Relaxed structures: Fd-3m C(110) on P6222 CrSi2(10-10)

3 cells of C(110) on 1 of CrSi2(10-10), with [1-1-2] along [1-210]; the film is strained by +2.4% and +0.1% in the plane and +0.0% along its normal. The learned potential PET-MAD placed the film on the substrate, for up to three pairs of terminations. DFT then relaxed up to 6 Å on each side of the interface, with the rest of the substrate held and the rest of the film rigid, and the same atoms of each slab alone.

The interface (C66Cr18H6Si36), relaxed in r2SCAN+rVV10:
126
Lattice="4.3608 0 0 0 6.3101 0 0 0 50.4" pbc="T T F"
Cr 1.11 0.028 6.543
Si 2.146 2.088 6.95
Si 0.892 4.188 7.449
Si 3.314 0.008 7.489
Cr 4.338 2.137 8.305
Si 1.125 6.266 8.848
Si 3.241 4.228 8.923
Si 2.171 2.101 9.463
Cr 1.088 4.21 10.196
Cr 3.277 6.309 10.178
Si 4.356 2.105 10.773
Si 1.084 0.006 11.396
Si 3.279 4.206 11.419
Cr 2.18 2.103 12.047
Si 3.274 0 12.674
Si 1.087 4.207 12.674
Si 0 2.103 13.302
Cr 1.09 0 13.935
Cr 3.271 4.207 13.935
Si 2.18 2.103 14.568
Si 3.267 0 15.196
Si 1.093 4.207 15.196
Cr 0 2.103 15.823
Si 1.093 0 16.451
Si 3.267 4.207 16.451
Si 2.18 2.103 17.079
Cr 3.271 0 17.712
Cr 1.09 4.207 17.712
Si 0 2.103 18.345
Si 1.087 0 18.972
Si 3.274 4.207 18.972
Cr 2.18 2.103 19.6
Si 3.274 0 20.227
Si 1.087 4.207 20.227
Si 0 2.103 20.855
Cr 1.09 0 21.488
Cr 3.271 4.207 21.488
Si 2.18 2.103 22.121
Si 3.267 0 22.749
Si 1.093 4.207 22.749
Cr 4.359 2.125 23.361
Si 1.099 0.02 23.994
Si 3.264 4.188 24.033
Si 2.17 2.105 24.667
Cr 3.285 6.299 25.173
Cr 1.095 4.211 25.283
Si 4.319 2.074 26.136
Si 1.208 0.011 26.492
Si 3.255 4.346 26.646
Cr 2.14 2.085 27.116
Si 1.058 4.263 27.83
Si 2.793 0.348 28.76
Cr 3.2 4.219 29.003
Si 0.87 2.235 29.151
C 0.414 5.354 30.431
C 0.395 0.637 30.481
C 3.315 1.138 30.508
C 3.333 2.683 30.541
C 1.908 3.237 30.486
C 1.847 4.795 30.506
C 2.581 0.605 31.745
C 4.068 3.246 31.749
C 4.047 4.825 31.723
C 2.591 5.345 31.737
C 1.139 1.137 31.75
C 1.15 2.709 31.784
C 0.406 0.603 33.01
C 3.317 1.133 33.009
C 3.326 2.713 33.016
C 1.877 3.245 33.017
C 1.867 4.818 33.008
C 0.412 5.339 33
C 2.593 0.61 34.268
C 1.14 1.135 34.267
C 1.14 2.713 34.268
C 4.047 3.238 34.267
C 4.047 4.816 34.268
C 2.593 5.341 34.267
C 0.413 0.61 35.526
C 3.32 1.135 35.525
C 3.32 2.713 35.526
C 1.867 3.238 35.525
C 1.867 4.816 35.526
C 0.413 5.341 35.525
C 2.593 0.61 36.783
C 1.14 1.135 36.783
C 1.14 2.713 36.783
C 4.047 3.238 36.783
C 4.047 4.816 36.783
C 2.593 5.341 36.783
C 0.413 0.61 38.041
C 3.32 1.135 38.041
C 3.32 2.713 38.041
C 1.867 3.238 38.041
C 1.867 4.816 38.041
C 0.413 5.341 38.041
C 2.593 0.61 39.299
C 1.14 1.135 39.299
C 1.14 2.713 39.299
C 4.047 3.238 39.299
C 4.047 4.816 39.299
C 2.593 5.341 39.299
C 0.413 0.611 40.551
C 3.32 1.135 40.551
C 3.32 2.714 40.551
C 1.866 3.239 40.551
C 1.867 4.817 40.551
C 0.413 5.342 40.551
C 2.59 0.608 41.806
C 1.143 1.138 41.805
C 1.137 2.711 41.806
C 4.05 3.241 41.805
C 4.044 4.814 41.806
C 2.596 5.344 41.805
C 0.399 0.593 43.03
C 3.336 1.152 43.029
C 3.306 2.697 43.03
C 1.882 3.255 43.029
C 1.853 4.8 43.03
C 0.428 5.358 43.029
H 2.843 0.814 43.944
H 0.893 0.931 43.943
H 1.389 2.917 43.944
H 3.8 3.035 43.943
H 4.297 5.021 43.944
H 2.346 5.138 43.943

The strained slab of Fd-3m C(110) alone (C66H6), relaxed in r2SCAN+rVV10:
72
Lattice="4.3608 0 0 0 6.3101 0 0 0 26.88" pbc="T T F"
C 0.283 0.489 6.811
C 3.371 1.153 6.818
C 3.192 2.595 6.812
C 1.915 3.254 6.822
C 1.74 4.697 6.812
C 0.464 5.357 6.817
C 2.526 0.536 7.856
C 1.127 1.101 7.857
C 1.069 2.635 7.86
C 4.035 3.211 7.858
C 3.979 4.744 7.858
C 2.582 5.312 7.858
C 0.371 0.558 9.154
C 3.284 1.084 9.153
C 3.28 2.659 9.153
C 1.832 3.188 9.152
C 1.826 4.763 9.153
C 0.379 5.293 9.153
C 2.556 0.557 10.404
C 1.102 1.082 10.404
C 1.102 2.661 10.404
C 4.009 3.186 10.404
C 4.009 4.764 10.404
C 2.556 5.289 10.404
C 0.375 0.557 11.662
C 3.283 1.082 11.662
C 3.283 2.661 11.662
C 1.829 3.186 11.662
C 1.829 4.764 11.662
C 0.375 5.289 11.662
C 2.556 0.557 12.92
C 1.102 1.082 12.919
C 1.102 2.661 12.92
C 4.009 3.186 12.919
C 4.009 4.764 12.92
C 2.556 5.289 12.919
C 0.375 0.557 14.177
C 3.283 1.082 14.177
C 3.283 2.661 14.177
C 1.829 3.186 14.177
C 1.829 4.764 14.177
C 0.375 5.289 14.177
C 2.556 0.557 15.435
C 1.102 1.082 15.435
C 1.102 2.661 15.435
C 4.009 3.186 15.435
C 4.009 4.764 15.435
C 2.556 5.289 15.435
C 0.376 0.558 16.687
C 3.282 1.083 16.687
C 3.283 2.662 16.687
C 1.829 3.186 16.687
C 1.829 4.765 16.687
C 0.375 5.29 16.687
C 2.553 0.555 17.942
C 1.105 1.085 17.941
C 1.099 2.659 17.942
C 4.012 3.189 17.941
C 4.006 4.762 17.942
C 2.559 5.292 17.941
C 0.361 0.541 19.166
C 3.298 1.099 19.166
C 3.269 2.644 19.166
C 1.845 3.203 19.166
C 1.815 4.748 19.166
C 0.391 5.306 19.166
H 2.805 0.761 20.08
H 0.855 0.879 20.08
H 1.352 2.865 20.08
H 3.762 2.982 20.08
H 4.259 4.968 20.08
H 2.309 5.086 20.08
